Relaxed crystal structures

Sr2Y2O5 (Pbam), relaxed in r2SCAN:
{"group": "Pbam", "cell": {"a": 5.883, "b": 12.139, "c": 4.207}, "sites": [["Sr", "4g", 0.2424, 0.0987, 0], ["Y", "4h", 0.2599, 0.8576, 0.5], ["O", "2b", 0, 0, 0.5], ["O", "4g", 0.1776, 0.4026, 0], ["O", "4h", 0.1241, 0.6946, 0.5]]}

Sr2Sc2O5 (Pbam), relaxed in r2SCAN:
{"group": "Pbam", "cell": {"a": 5.745, "b": 11.115, "c": 4.044}, "sites": [["Sr", "4g", 0.2251, 0.1191, 0], ["Sc", "4h", 0.2574, 0.8656, 0.5], ["O", "2b", 0, 0, 0.5], ["O", "4g", 0.1926, 0.398, 0], ["O", "4h", 0.0842, 0.7146, 0.5]]}

Ba2Y2O5 (Pbam), relaxed in r2SCAN:
{"group": "Pbam", "cell": {"a": 6.185, "b": 12.176, "c": 4.291}, "sites": [["Ba", "4g", 0.2374, 0.1152, 0], ["Y", "4h", 0.2532, 0.8648, 0.5], ["O", "2b", 0, 0, 0.5], ["O", "4g", 0.1826, 0.4041, 0], ["O", "4h", 0.0798, 0.7145, 0.5]]}

Ra2Sc2O5 (Pbam), relaxed in r2SCAN:
{"group": "Pbam", "cell": {"a": 6.07, "b": 12.022, "c": 4.056}, "sites": [["Ra", "4g", 0.2414, 0.126, 0], ["Sc", "4h", 0.2244, 0.8653, 0.5], ["O", "2b", 0, 0, 0.5], ["O", "4g", 0.2068, 0.3957, 0], ["O", "4h", 0.0047, 0.7449, 0.5]]}

Ra2Y2O5 (Pbam), relaxed in r2SCAN:
{"group": "Pbam", "cell": {"a": 6.314, "b": 12.47, "c": 4.259}, "sites": [["Ra", "4g", 0.237, 0.1222, 0], ["Y", "4h", 0.2468, 0.8677, 0.5], ["O", "2b", 0, 0, 0.5], ["O", "4g", 0.1807, 0.4069, 0], ["O", "4h", 0.0466, 0.7309, 0.5]]}
